Relaxed point defects in HfSeO (P213)

Each is one defect in a periodic cell, named by the atoms that it adds and removes. Nearby atoms may have rearranged, and its site needn't be the most stable one. Unless it was free, the lattice is the bulk crystal's, which may come from another functional.

Hf in place of one O atom (Hf17O15Se16, charge -2), loosely relaxed in r2SCAN:
48
Lattice="5.8057 -5.8057 -5.8057 5.8057 5.8057 -5.8057 5.8057 -5.8057 5.8057" pbc="T T T"
Hf 11.204 -2.448 -9.102
O 9.568 -2.036 -7.843
Se 10.688 0.877 -7.784
Se 12.492 -1.993 -6.715
O 7.885 0.838 -6.715
O 13.556 -4.704 -6.582
Hf 9.131 -3.361 -6.274
Hf 6.225 0.47 -5.497
Hf 6.247 -5.361 -5.38
Hf 12.054 -5.389 -5.334
O 10.657 -3.893 -5.048
O 5.001 -3.771 -4.944
O 4.978 1.919 -4.697
Se 9.618 -1.051 -4.633
Se 7.764 2.156 -4.023
O 6.547 -0.805 -3.915
O 6.674 -6.647 -3.802
Se 13.824 -3.976 -3.828
Se 7.811 -3.804 -3.812
Hf 11.662 -2.601 -3.799
O 12.459 -6.708 -3.746
Hf 5.417 -2.433 -3.359
Hf 11.104 -8.235 -3.339
Hf 14.066 -6.278 -2.474
Hf 8.239 -6.228 -2.469
Hf 2.509 -0.42 -2.48
Hf 7.818 0.07 -2.525
O 9.529 -7.809 -2.052
O 3.83 -2.042 -2.057
Se 10.604 -4.688 -2.002
Se 4.901 0.882 -1.972
Se 10.535 0.881 -1.967
Hf 9.802 -1.801 -1.813
Se 7.019 -2.008 -1.065
Se 12.496 -1.985 -1.096
Se 12.51 -7.782 -0.94
O 7.687 -5.069 -0.856
O 2.018 0.831 -0.841
Hf 3.383 -3.347 -0.506
Hf 9.199 -9.094 -0.405
Hf 9.058 -3.822 0.036
Hf 6.134 -5.391 0.463
O 4.909 -3.738 0.832
Se 9.635 -6.721 0.883
Se 9.663 -1.068 0.858
Se 3.84 -0.951 0.879
O 6.879 -6.609 1.928
Se 7.602 -3.834 2.161

Hf in place of one O atom (Hf17O15Se16, charge +3, atomic moments summing to 0.8 μB), loosely relaxed in r2SCAN:
48
Lattice="5.8057 -5.8057 -5.8057 5.8057 5.8057 -5.8057 5.8057 -5.8057 5.8057" pbc="T T T"
Hf 11.201 -2.458 -9.075
Hf 8.246 -0.543 -8.239
O 9.573 -2.072 -7.782
Se 10.683 0.865 -7.804
Se 12.48 -1.984 -6.686
O 7.877 0.819 -6.719
O 13.543 -4.73 -6.622
Hf 9.166 -3.406 -6.226
Hf 6.27 0.454 -5.501
Hf 12.075 -5.486 -5.369
Hf 6.272 -5.343 -5.353
O 10.795 -3.919 -5.058
O 4.956 -3.768 -4.955
O 5.031 1.921 -4.728
Se 9.594 -1.087 -4.544
Se 7.798 2.183 -4.011
Hf 11.717 -2.557 -3.867
O 6.565 -0.818 -3.928
O 6.656 -6.657 -3.78
Se 13.798 -4.001 -3.841
Se 7.794 -3.814 -3.823
O 12.428 -6.701 -3.749
Hf 11.07 -8.222 -3.37
Hf 5.386 -2.447 -3.406
Hf 7.774 0.102 -2.581
Hf 8.205 -6.223 -2.458
Hf 2.527 -0.413 -2.464
O 3.827 -2.038 -2.081
O 9.536 -7.779 -2.041
Se 10.529 -4.545 -2.018
Se 4.931 0.869 -1.992
Se 10.545 0.868 -1.96
Hf 9.827 -1.755 -1.739
Se 7.055 -2.005 -1.082
Se 12.473 -1.962 -1.085
Se 12.467 -7.795 -0.949
O 2.04 0.855 -0.855
O 7.698 -5.049 -0.829
Hf 3.387 -3.36 -0.543
Hf 9.158 -9.08 -0.419
Hf 9.076 -3.882 0.119
Hf 6.129 -5.35 0.446
O 4.907 -3.739 0.814
Se 9.626 -6.681 0.869
Se 9.635 -1.094 0.879
Se 3.816 -0.937 0.857
O 6.876 -6.594 1.924
Se 7.605 -3.816 2.172

Hf in place of one O atom (Hf17O15Se16, charge +1, atomic moments summing to 0.8 μB), loosely relaxed in r2SCAN:
48
Lattice="5.8057 -5.8057 -5.8057 5.8057 5.8057 -5.8057 5.8057 -5.8057 5.8057" pbc="T T T"
Hf 11.204 -2.457 -9.097
Hf 8.254 -0.531 -8.243
O 9.575 -2.068 -7.791
Se 10.676 0.871 -7.794
O 7.844 -4.946 -6.655
Se 12.488 -1.982 -6.701
O 7.873 0.826 -6.72
O 13.533 -4.714 -6.618
Hf 9.175 -3.392 -6.226
Hf 6.254 0.462 -5.489
Hf 12.076 -5.488 -5.375
Hf 6.263 -5.349 -5.365
O 10.784 -3.93 -5.057
O 4.967 -3.774 -4.945
O 5.009 1.921 -4.724
Se 9.61 -1.077 -4.58
Se 7.786 2.175 -4.021
O 6.564 -0.83 -3.933
O 6.665 -6.65 -3.787
Se 13.789 -4.008 -3.843
Se 7.799 -3.815 -3.825
Hf 11.686 -2.55 -3.837
O 12.437 -6.707 -3.746
Hf 11.084 -8.237 -3.353
Hf 5.393 -2.441 -3.39
Hf 7.797 0.071 -2.562
Hf 8.224 -6.217 -2.454
Hf 2.518 -0.408 -2.464
O 3.829 -2.036 -2.07
O 9.542 -7.784 -2.035
Se 10.537 -4.58 -2.004
Se 4.916 0.881 -1.993
Se 10.539 0.885 -1.957
Hf 9.831 -1.779 -1.779
Se 7.039 -1.998 -1.076
Se 12.496 -1.964 -1.092
Se 12.479 -7.788 -0.945
O 7.686 -5.051 -0.844
Hf 3.376 -3.35 -0.525
Hf 9.157 -9.093 -0.412
Hf 9.064 -3.828 0.069
Hf 6.135 -5.355 0.451
O 4.9 -3.741 0.823
Se 9.627 -6.704 0.886
Se 9.639 -1.089 0.883
Se 3.829 -0.942 0.868
O 6.885 -6.596 1.923
Se 7.598 -3.823 2.165

Hf in place of one O atom (Hf17O15Se16, charge +5, atomic moments summing to 0.8 μB), loosely relaxed in r2SCAN:
48
Lattice="5.8057 -5.8057 -5.8057 5.8057 5.8057 -5.8057 5.8057 -5.8057 5.8057" pbc="T T T"
O 12.465 -0.88 -9.584
Hf 11.194 -2.461 -9.056
Hf 8.25 -0.57 -8.225
O 9.57 -2.097 -7.764
Se 10.702 0.844 -7.815
Se 12.449 -1.974 -6.653
O 7.894 0.804 -6.723
O 13.506 -4.694 -6.599
Hf 9.144 -3.427 -6.208
Hf 6.275 0.447 -5.533
Hf 12.071 -5.509 -5.344
Hf 6.277 -5.349 -5.34
O 10.797 -3.931 -5.06
O 5.055 1.91 -4.716
Se 9.562 -1.1 -4.45
Se 7.834 2.195 -4.033
Hf 11.754 -2.588 -3.915
O 6.537 -0.806 -3.934
Se 13.811 -4.013 -3.816
Se 7.777 -3.838 -3.841
O 12.426 -6.712 -3.738
Hf 11.051 -8.208 -3.375
Hf 5.396 -2.47 -3.433
Hf 7.622 0.203 -2.582
Hf 8.185 -6.213 -2.458
Hf 2.534 -0.426 -2.474
O 3.85 -2.04 -2.101
O 9.519 -7.765 -2.038
Se 10.506 -4.467 -2.011
Se 4.946 0.84 -1.984
Se 10.486 0.881 -1.983
Hf 9.951 -1.639 -1.747
Se 7.22 -2.008 -1.137
Se 12.485 -1.97 -1.07
Se 12.452 -7.806 -0.941
O 2.027 0.846 -0.877
O 7.695 -5.046 -0.815
Hf 3.418 -3.374 -0.579
Hf 9.139 -9.052 -0.408
Hf 9.084 -3.945 0.159
Hf 6.123 -5.343 0.45
O 10.74 -9.583 0.835
O 4.915 -3.727 0.798
Se 3.812 -0.931 0.844
Se 9.617 -6.663 0.858
Se 9.642 -1.123 0.863
O 6.866 -6.595 1.928
Se 7.605 -3.803 2.171

Hf in place of one O atom (Hf17O15Se16, charge +7, atomic moments summing to 0.7 μB), loosely relaxed in r2SCAN:
48
Lattice="5.8057 -5.8057 -5.8057 5.8057 5.8057 -5.8057 5.8057 -5.8057 5.8057" pbc="T T T"
O 12.444 -0.88 -9.59
Hf 11.198 -2.481 -9.038
Hf 8.247 -0.571 -8.177
Se 10.722 0.862 -7.809
O 9.586 -2.088 -7.732
O 7.912 0.816 -6.696
O 13.529 -4.692 -6.562
Se 12.444 -1.96 -6.641
Hf 9.148 -3.439 -6.206
Hf 6.314 0.447 -5.486
Hf 12.076 -5.502 -5.321
Hf 6.277 -5.336 -5.332
O 10.818 -3.912 -5.073
O 5.077 1.921 -4.731
Se 9.56 -1.14 -4.305
Hf 11.816 -2.542 -4.006
Se 7.856 2.2 -3.997
O 6.557 -0.81 -3.898
Se 13.82 -3.991 -3.761
Se 7.795 -3.823 -3.817
O 12.422 -6.686 -3.701
Hf 11.047 -8.176 -3.355
Hf 5.405 -2.464 -3.41
Hf 7.645 0.204 -2.55
Hf 8.166 -6.223 -2.479
Hf 2.566 -0.399 -2.468
Se 10.467 -4.293 -2.062
O 3.869 -2.016 -2.087
O 9.52 -7.74 -2.012
Se 4.966 0.843 -1.976
Se 10.527 0.905 -1.977
Hf 10.044 -1.584 -1.578
Se 7.289 -2.021 -1.105
Se 12.522 -1.986 -1.082
Se 12.461 -7.804 -0.894
O 2.026 0.847 -0.87
O 7.708 -5.054 -0.818
Hf 3.438 -3.358 -0.56
Hf 9.15 -9.036 -0.395
Hf 9.072 -3.995 0.199
Hf 6.126 -5.303 0.447
Se 9.645 -6.632 0.848
O 4.926 -3.702 0.821
O 10.746 -9.581 0.854
Se 9.614 -1.089 0.916
Se 3.805 -0.897 0.864
O 6.9 -6.544 1.914
Se 7.62 -3.753 2.195

Hf in place of one O atom (Hf17O15Se16, charge -1, atomic moments summing to 0.7 μB), loosely relaxed in r2SCAN:
48
Lattice="5.8057 -5.8057 -5.8057 5.8057 5.8057 -5.8057 5.8057 -5.8057 5.8057" pbc="T T T"
Hf 11.202 -2.456 -9.105
O 9.569 -2.053 -7.819
Se 10.68 0.877 -7.787
Se 12.489 -1.987 -6.714
O 7.875 0.84 -6.721
O 13.547 -4.71 -6.606
Hf 9.15 -3.368 -6.242
Hf 6.241 0.46 -5.489
Hf 6.255 -5.361 -5.374
Hf 12.065 -5.431 -5.352
O 10.708 -3.914 -5.048
O 4.988 -3.779 -4.948
O 4.989 1.914 -4.718
Se 9.616 -1.058 -4.621
Se 7.768 2.163 -4.024
O 6.557 -0.82 -3.92
O 6.673 -6.652 -3.794
Se 13.811 -3.996 -3.839
Se 7.803 -3.809 -3.816
Hf 11.673 -2.578 -3.805
O 12.449 -6.707 -3.741
Hf 5.406 -2.441 -3.374
Hf 11.095 -8.234 -3.342
Hf 14.066 -6.304 -2.457
Hf 8.237 -6.219 -2.458
Hf 2.51 -0.418 -2.475
Hf 7.828 0.064 -2.544
O 3.832 -2.041 -2.065
O 9.532 -7.802 -2.04
Se 10.569 -4.651 -1.998
Se 4.904 0.886 -1.98
Se 10.54 0.889 -1.967
Hf 9.832 -1.785 -1.796
Se 7.017 -1.997 -1.069
Se 12.504 -1.98 -1.097
Se 12.494 -7.779 -0.94
O 7.682 -5.058 -0.85
O 2.024 0.85 -0.849
Hf 3.38 -3.344 -0.512
Hf 9.178 -9.099 -0.408
Hf 9.057 -3.804 0.045
Hf 6.134 -5.375 0.458
O 4.904 -3.737 0.83
Se 9.631 -6.719 0.888
Se 9.652 -1.079 0.877
Se 3.835 -0.947 0.874
O 6.882 -6.599 1.924
Se 7.596 -3.829 2.161

Hf in place of one Se atom (Hf17O16Se15, charge +2), loosely relaxed in r2SCAN:
48
Lattice="5.8057 -5.8057 -5.8057 5.8057 5.8057 -5.8057 5.8057 -5.8057 5.8057" pbc="T T T"
Hf 11.229 -2.445 -9.122
O 9.602 -2.046 -7.866
Se 10.661 0.923 -7.822
Se 12.553 -1.894 -6.731
O 7.821 0.828 -6.671
O 7.874 -4.915 -6.64
O 13.625 -4.886 -6.602
Hf 9.194 -3.374 -6.325
Hf 9.12 2.435 -6.268
Hf 6.331 -5.252 -5.286
Hf 12.046 -5.328 -5.325
Hf 6.352 0.301 -5.288
O 10.72 -3.77 -4.933
O 5.098 1.972 -4.871
Se 9.487 -1.093 -4.812
O 6.708 -6.652 -3.789
O 12.481 -6.687 -3.789
Se 13.604 -3.803 -3.826
Se 7.822 1.934 -3.815
O 6.732 -1.181 -3.74
Hf 5.091 -2.458 -3.41
Hf 11.256 -2.418 -3.37
Hf 7.942 -3.2 -2.921
Hf 8.316 -6.314 -2.574
Hf 14.057 -6.285 -2.478
Hf 8.264 -0.349 -2.371
O 9.62 -7.869 -2.064
Se 10.636 -4.823 -2.065
O 9.52 -2.087 -2.043
O 3.66 -2.002 -2.002
Se 4.927 0.884 -1.992
Se 10.701 0.898 -1.957
O 7.829 -4.686 -1.203
Se 12.548 -7.83 -0.956
Se 6.706 -1.998 -0.907
Se 12.495 -1.934 -0.919
Hf 9.153 -9.139 -0.479
Hf 9.349 -3.375 -0.246
Hf 6.313 -5.289 0.335
O 10.71 -9.564 0.835
Se 9.585 -6.625 0.834
O 4.929 -3.863 0.849
Se 3.84 -0.975 0.893
Se 9.682 -0.951 0.92
Se 7.818 -3.827 1.933
O 6.658 -6.605 1.971
Hf 5.361 -2.495 2.428
Hf 8.203 -6.216 3.357

Hf in place of one Se atom (Hf17O16Se15, charge +4), loosely relaxed in r2SCAN:
48
Lattice="5.8057 -5.8057 -5.8057 5.8057 5.8057 -5.8057 5.8057 -5.8057 5.8057" pbc="T T T"
O 9.621 -2.045 -7.937
Se 10.655 0.928 -7.816
O 7.87 -4.942 -6.659
Se 12.513 -1.963 -6.73
O 7.829 0.786 -6.684
O 13.587 -4.823 -6.536
Hf 9.242 -3.438 -6.47
Hf 9.09 2.393 -6.214
Hf 6.258 0.339 -5.423
Hf 6.33 -5.283 -5.293
Hf 11.963 -5.341 -5.278
O 10.608 -3.802 -4.889
O 4.966 -3.747 -4.884
Se 9.565 -1.03 -4.876
O 5.006 1.954 -4.919
O 6.676 -1.212 -3.888
O 12.475 -6.728 -3.832
O 6.718 -6.608 -3.76
Se 13.59 -3.827 -3.806
Se 7.767 1.896 -3.826
Hf 8.05 -2.63 -3.56
Hf 11.318 -2.463 -3.369
Hf 5.408 3.367 -3.408
Hf 4.963 -2.464 -3.268
Hf 8.316 -6.357 -2.46
Hf 14.06 -6.309 -2.52
O 9.502 -2.274 -2.207
Hf 8.332 -0.117 -2.235
O 9.597 -7.909 -2.024
Se 10.725 -4.954 -2.001
Se 4.961 0.816 -2.026
O 3.587 -2.008 -1.922
Se 10.7 0.884 -1.924
Se 6.782 -2.068 -1.114
Se 12.57 -7.884 -0.968
O 7.861 -4.895 -1.036
Se 12.452 -1.959 -0.899
Hf 9.187 -9.096 -0.381
Hf 9.259 -3.458 -0.386
Hf 6.319 -5.325 0.352
O 4.933 -3.837 0.843
Se 9.651 -0.956 0.84
Se 9.556 -6.692 0.902
Se 3.807 -0.977 0.93
Se 7.803 -3.835 1.926
O 6.643 -6.633 1.991
Hf 5.36 -2.515 2.419
Hf 8.158 -6.222 3.363

Hf in place of one Se atom (Hf17O16Se15, charge +6), relaxed in r2SCAN:
48
Lattice="5.8057 -5.8057 -5.8057 5.8057 5.8057 -5.8057 5.8057 -5.8057 5.8057" pbc="T T T"
Hf 8.307 -0.423 -8.236
O 9.689 -1.973 -8.014
Hf 9.226 -3.577 -6.893
Se 12.464 -2.021 -6.684
O 7.805 0.85 -6.66
Se 6.891 -2.086 -6.631
O 13.611 -4.854 -6.521
Hf 9.143 2.398 -6.148
Hf 6.156 -5.472 -5.449
Hf 6.22 0.453 -5.4
Hf 12.106 -5.631 -5.265
O 9.854 -3.541 -4.945
Se 9.645 -6.765 -4.793
O 5.172 -3.769 -4.783
Se 9.647 -0.575 -4.795
Hf 8.294 -2.501 -4.208
O 6.755 -6.493 -3.773
Se 13.475 -3.847 -3.831
O 6.815 -1.162 -3.764
O 12.469 -0.863 -3.815
Se 7.748 1.981 -3.796
O 12.54 -6.801 -3.682
Hf 5.459 3.443 -3.482
Hf 11.256 -2.406 -3.39
Hf 5.118 -2.423 -3.157
Hf 8.347 -6.448 -2.356
O 9.264 -2.27 -2.407
Hf 8.2 -0.203 -2.258
Se 5.075 0.679 -2.067
Se 10.698 -4.928 -2.045
Se 4.883 -4.85 -1.959
O 9.644 -7.953 -1.919
O 3.597 -2.071 -1.909
Se 10.646 0.86 -1.94
O 7.877 -4.94 -0.983
Se 12.365 -2.044 -0.959
Se 6.751 -2.036 -0.9
O 1.997 0.758 -0.821
Hf 9.197 -3.422 -0.48
Hf 9.222 -9.167 -0.303
Hf 6.359 -5.32 0.385
O 10.756 -3.802 0.849
Se 9.608 -0.937 0.809
O 5.001 -3.782 0.896
Se 9.625 -6.753 0.953
Se 7.871 -3.866 2.011
Hf 5.378 -2.566 2.498
Hf 8.156 -6.335 3.355

Hf in place of one Se atom (Hf17O16Se15, charge -2), loosely relaxed in r2SCAN:
48
Lattice="5.8057 -5.8057 -5.8057 5.8057 5.8057 -5.8057 5.8057 -5.8057 5.8057" pbc="T T T"
O 12.455 -0.896 -9.577
O 9.566 -2.083 -7.844
Se 10.592 0.898 -7.795
O 13.669 -4.916 -6.688
Se 12.533 -1.978 -6.741
O 7.72 0.818 -6.705
O 7.89 -4.916 -6.634
Hf 9.071 2.434 -6.303
Hf 9.211 -3.391 -6.129
Hf 12.119 -5.418 -5.403
Hf 6.261 0.324 -5.314
Hf 6.527 -5.047 -5.058
O 10.938 -3.824 -5.102
Se 15.446 -6.739 -4.852
Se 9.657 -0.907 -4.927
O 5.013 1.969 -4.942
Se 7.775 1.945 -3.87
O 12.456 -6.703 -3.787
Se 13.607 -3.863 -3.849
O 6.811 -1.137 -3.83
Hf 5.211 -2.512 -3.356
Hf 11.13 -2.526 -3.439
Hf 5.324 3.315 -3.349
Hf 8.101 -3.355 -3.067
Hf 8.214 -6.35 -2.534
Hf 14.048 -6.326 -2.459
Hf 8.331 -0.35 -2.479
O 9.588 -7.899 -2.065
Se 10.457 -4.803 -2.148
O 9.553 -1.986 -2.054
O 3.654 -2.027 -2.016
Se 4.899 0.84 -2.038
O 7.73 -4.814 -1.102
Se 12.49 -7.81 -0.968
Se 6.764 -2.001 -0.996
Se 12.473 -1.974 -0.955
Hf 9.177 -9.16 -0.47
Hf 9.181 -3.306 -0.34
Hf 6.242 -5.344 0.37
O 10.724 -9.528 0.848
O 4.927 -3.774 0.81
Se 9.591 -6.692 0.862
Se 3.824 -0.975 0.886
Se 7.77 -3.84 1.944
O 6.667 -6.64 1.976
Hf 5.331 -2.492 2.427
Hf 8.165 -6.236 3.368
Se 4.915 -4.874 3.836

Hf in place of one Se atom (Hf17O16Se15, charge -4), loosely relaxed in r2SCAN:
48
Lattice="5.8057 -5.8057 -5.8057 5.8057 5.8057 -5.8057 5.8057 -5.8057 5.8057" pbc="T T T"
O 9.607 -2.068 -7.872
Se 10.636 0.903 -7.75
Se 12.513 -1.974 -6.771
O 13.662 -4.887 -6.651
O 7.82 0.794 -6.667
O 7.943 -4.927 -6.64
Hf 9.085 2.451 -6.282
Hf 9.272 -3.422 -6.181
Hf 12.129 -5.453 -5.416
Hf 6.233 0.381 -5.371
O 10.989 -3.858 -5.066
Hf 6.663 -4.878 -4.986
Se 9.591 -1.02 -4.86
O 4.971 1.998 -4.946
O 6.762 -1.044 -3.888
Se 7.765 1.99 -3.876
O 12.456 -6.717 -3.801
Se 13.628 -3.897 -3.814
O 12.459 -0.907 -3.761
O 6.695 -6.581 -3.731
Hf 8.056 -2.933 -3.425
Hf 5.211 -2.488 -3.397
Hf 5.373 3.393 -3.414
Hf 11.097 -8.254 -3.344
Hf 11.17 -2.606 -3.344
Hf 14.072 -6.346 -2.479
Hf 8.385 -0.272 -2.48
Hf 8.213 -6.076 -2.404
Se 4.926 0.834 -2.062
O 9.553 -7.826 -2.043
Se 10.643 -4.907 -1.971
O 3.678 -2.03 -1.992
O 9.608 -2.023 -2.045
Se 6.791 -2.044 -1.094
Se 12.503 -7.813 -0.991
Se 12.508 -1.999 -0.929
O 7.764 -5.048 -0.661
Hf 9.159 -9.118 -0.472
Hf 9.061 -3.384 -0.453
Hf 6.174 -5.4 0.517
O 10.688 -9.544 0.844
Se 9.579 -6.717 0.918
O 4.891 -3.773 0.855
Se 9.592 -0.97 0.93
Se 3.832 -0.937 0.902
Se 7.727 -3.842 2.007
Hf 8.189 -6.251 3.401
Se 4.908 -4.835 3.834

Hf in place of one Se atom (Hf17O16Se15, charge +3, atomic moments summing to 0.8 μB), loosely relaxed in r2SCAN:
48
Lattice="5.8057 -5.8057 -5.8057 5.8057 5.8057 -5.8057 5.8057 -5.8057 5.8057" pbc="T T T"
O 9.606 -2.062 -7.914
Se 10.643 0.9 -7.804
Se 6.751 -2.075 -6.751
Se 12.52 -1.962 -6.735
O 7.815 0.801 -6.676
O 13.59 -4.839 -6.549
Hf 9.219 -3.45 -6.433
Hf 9.116 2.4 -6.249
Hf 6.254 0.361 -5.402
Hf 11.987 -5.356 -5.286
Hf 6.337 -5.276 -5.3
O 4.946 -3.77 -4.917
O 10.623 -3.804 -4.893
Se 9.563 -1.037 -4.872
O 4.994 1.977 -4.914
O 6.717 -1.103 -3.859
O 12.478 -6.725 -3.808
O 6.722 -6.602 -3.76
Se 13.587 -3.835 -3.809
Se 7.772 1.946 -3.843
Hf 8.008 -2.699 -3.534
Hf 11.291 -2.464 -3.367
Hf 5.398 3.377 -3.39
Hf 5.08 -2.492 -3.305
Hf 8.317 -6.352 -2.467
Hf 14.059 -6.311 -2.486
Hf 8.25 -0.152 -2.3
O 9.488 -2.243 -2.181
O 9.601 -7.906 -2.03
Se 10.703 -4.932 -2
O 3.638 -2.027 -1.955
Se 4.96 0.828 -2.025
Se 10.668 0.865 -1.94
O 7.845 -4.878 -1.05
Se 6.776 -2.029 -1.055
Se 12.468 -1.96 -0.907
O 2.062 0.842 -0.879
Hf 9.175 -9.114 -0.397
Hf 9.242 -3.429 -0.38
Hf 6.312 -5.331 0.35
O 4.938 -3.839 0.845
Se 9.58 -6.699 0.894
Se 3.817 -0.979 0.928
Se 9.658 -0.949 0.868
Se 7.799 -3.844 1.927
O 6.651 -6.646 1.983
Hf 5.363 -2.521 2.426
Hf 8.194 -6.255 3.34

Hf in place of one Se atom (Hf17O16Se15, charge +1, atomic moments summing to 0.7 μB), loosely relaxed in r2SCAN:
48
Lattice="5.8057 -5.8057 -5.8057 5.8057 5.8057 -5.8057 5.8057 -5.8057 5.8057" pbc="T T T"
Hf 11.189 -2.449 -9.135
O 9.579 -2.041 -7.857
Se 10.634 0.892 -7.783
O 7.868 -4.925 -6.656
Se 12.533 -1.931 -6.715
O 7.792 0.831 -6.67
Se 6.72 3.871 -6.715
O 13.627 -4.897 -6.604
Hf 9.156 -3.372 -6.312
Hf 9.123 2.426 -6.266
Hf 12.033 -5.328 -5.339
Hf 6.359 -5.231 -5.257
Hf 6.296 0.34 -5.304
Se 15.473 -6.733 -4.858
O 10.684 -3.786 -4.911
O 5.035 1.992 -4.894
Se 9.506 -1.098 -4.784
O 6.686 -6.658 -3.777
O 12.467 -6.686 -3.813
Se 13.587 -3.81 -3.829
O 6.726 -1.115 -3.803
Se 7.796 1.945 -3.828
Hf 5.199 -2.489 -3.358
Hf 11.275 -2.411 -3.337
Hf 8.167 -3.199 -3.153
Hf 8.275 -6.308 -2.55
Hf 14.042 -6.283 -2.476
Hf 8.29 -0.347 -2.396
O 9.595 -7.871 -2.053
Se 10.586 -4.805 -2.07
O 3.696 -2.026 -2.003
O 9.601 -2.024 -1.976
Se 4.921 0.884 -1.99
O 7.819 -4.771 -1.128
Se 12.513 -7.803 -0.973
Se 6.771 -2.031 -0.997
Hf 9.163 -9.145 -0.458
Hf 9.256 -3.334 -0.301
Hf 6.329 -5.298 0.337
O 10.729 -9.562 0.867
Se 9.594 -6.677 0.874
O 4.936 -3.851 0.851
Se 3.839 -0.981 0.891
Se 7.805 -3.822 1.945
O 6.68 -6.601 1.986
Hf 5.348 -2.493 2.438
Hf 8.234 -6.234 3.356
Se 4.896 -4.887 3.86

Hf in place of one Se atom (Hf17O16Se15, charge +5, atomic moments summing to 0.6 μB), loosely relaxed in r2SCAN:
48
Lattice="5.8057 -5.8057 -5.8057 5.8057 5.8057 -5.8057 5.8057 -5.8057 5.8057" pbc="T T T"
Hf 8.297 -0.437 -8.26
O 9.68 -1.97 -8.019
Hf 9.245 -3.512 -6.803
Se 12.46 -2.01 -6.693
O 7.804 0.837 -6.677
O 13.599 -4.865 -6.557
Se 6.871 -2.099 -6.639
Hf 9.144 2.393 -6.188
Hf 6.213 -5.345 -5.376
Hf 6.255 0.411 -5.386
Hf 12.108 -5.639 -5.297
O 9.884 -3.57 -4.855
O 4.979 1.985 -4.946
Se 9.646 -6.762 -4.82
O 4.953 -3.771 -4.844
Se 9.645 -0.676 -4.82
Hf 8.29 -2.65 -4.015
Se 13.434 -3.855 -3.856
O 6.746 -6.534 -3.77
O 6.847 -1.174 -3.802
Se 7.764 1.976 -3.82
O 12.524 -6.81 -3.706
Hf 5.458 3.432 -3.485
Hf 11.272 -2.374 -3.365
Hf 5.129 -2.48 -3.226
Hf 8.321 -6.412 -2.377
O 9.319 -2.252 -2.329
Hf 8.241 -0.192 -2.299
O 9.62 -7.925 -1.951
Se 4.87 -4.869 -1.982
Se 10.69 -4.922 -2.026
Se 5.048 0.725 -2.043
O 3.627 -2.077 -1.948
Se 10.667 0.869 -1.924
O 7.859 -4.941 -0.969
Se 6.763 -2.042 -0.948
Se 12.406 -1.987 -0.93
O 2.037 0.803 -0.836
Hf 9.204 -3.442 -0.428
Hf 9.164 -9.145 -0.339
Hf 6.324 -5.326 0.399
Se 9.632 -0.936 0.806
Se 9.632 -6.732 0.948
O 4.989 -3.774 0.877
O 6.699 -6.654 2
Se 7.855 -3.86 1.997
Hf 5.363 -2.565 2.495
Hf 8.197 -6.302 3.368

Hf in place of one Se atom (Hf17O16Se15, charge -1, atomic moments summing to 0.7 μB), loosely relaxed in r2SCAN:
48
Lattice="5.8057 -5.8057 -5.8057 5.8057 5.8057 -5.8057 5.8057 -5.8057 5.8057" pbc="T T T"
O 12.469 -0.867 -9.578
O 9.565 -2.073 -7.857
Se 10.594 0.878 -7.787
O 7.887 -4.926 -6.669
O 13.651 -4.912 -6.664
Se 12.521 -1.971 -6.741
O 7.735 0.816 -6.698
Hf 9.081 2.427 -6.298
Hf 9.193 -3.398 -6.23
Hf 12.082 -5.392 -5.391
Hf 6.259 0.335 -5.319
Hf 6.503 -5.074 -5.117
O 10.844 -3.823 -5.035
Se 15.451 -6.738 -4.856
Se 9.594 -0.996 -4.875
O 5.004 1.979 -4.933
Se 7.775 1.944 -3.862
O 12.451 -6.704 -3.808
Se 13.597 -3.853 -3.847
O 6.77 -1.113 -3.83
Hf 5.223 -2.513 -3.359
Hf 11.19 -2.497 -3.379
Hf 5.344 3.339 -3.361
Hf 8.154 -3.295 -3.133
Hf 8.234 -6.33 -2.536
Hf 14.036 -6.318 -2.474
Hf 8.318 -0.352 -2.456
O 9.581 -7.892 -2.065
Se 10.5 -4.814 -2.113
O 3.675 -2.036 -2.018
O 9.583 -1.99 -2.008
Se 4.909 0.852 -2.032
O 7.747 -4.817 -1.101
Se 12.49 -7.814 -0.98
Se 6.767 -2.016 -1.012
Se 12.498 -1.956 -0.936
Hf 9.171 -9.159 -0.468
Hf 9.183 -3.317 -0.342
Hf 6.257 -5.343 0.359
O 4.919 -3.813 0.82
O 10.725 -9.539 0.851
Se 9.588 -6.695 0.865
Se 3.823 -0.984 0.882
Se 7.772 -3.842 1.936
O 6.66 -6.641 1.979
Hf 5.326 -2.499 2.425
Hf 8.19 -6.252 3.35
Se 4.908 -4.877 3.843

Hf in place of one Se atom (Hf17O16Se15, charge -3, atomic moments summing to 0.7 μB), loosely relaxed in r2SCAN:
48
Lattice="5.8057 -5.8057 -5.8057 5.8057 5.8057 -5.8057 5.8057 -5.8057 5.8057" pbc="T T T"
O 9.612 -2.054 -7.91
Se 10.632 0.902 -7.753
Se 12.504 -1.988 -6.763
O 7.937 -4.924 -6.667
O 7.826 0.799 -6.667
O 13.643 -4.893 -6.635
Hf 9.254 -3.401 -6.291
Hf 9.089 2.45 -6.271
Hf 12.083 -5.417 -5.402
Hf 6.25 0.377 -5.362
Hf 6.654 -4.913 -5.016
O 10.872 -3.849 -5.012
Se 9.598 -1.033 -4.854
O 4.98 1.994 -4.949
O 6.772 -1.065 -3.878
Se 7.773 1.983 -3.863
O 12.448 -6.715 -3.817
Se 13.61 -3.883 -3.82
O 12.462 -0.903 -3.763
O 6.705 -6.576 -3.731
Hf 8.1 -2.958 -3.426
Hf 5.203 -2.486 -3.376
Hf 5.385 3.396 -3.44
Hf 11.097 -8.258 -3.343
Hf 11.201 -2.566 -3.313
Hf 14.067 -6.331 -2.497
Hf 8.367 -0.279 -2.458
Hf 8.217 -6.097 -2.391
Se 4.933 0.834 -2.063
O 9.559 -7.825 -2.03
Se 10.66 -4.911 -1.966
O 3.68 -2.032 -1.989
O 9.604 -2.021 -2.033
Se 6.788 -2.059 -1.097
Se 12.528 -7.815 -0.984
Se 12.514 -1.975 -0.911
O 7.772 -5.055 -0.665
Hf 9.161 -9.127 -0.466
Hf 9.071 -3.395 -0.449
Hf 6.179 -5.392 0.509
O 10.715 -9.541 0.858
Se 9.59 -6.72 0.922
O 4.891 -3.774 0.858
Se 9.597 -0.962 0.914
Se 3.814 -0.935 0.909
Se 7.732 -3.84 2.002
Hf 8.198 -6.254 3.385
Se 4.904 -4.837 3.843
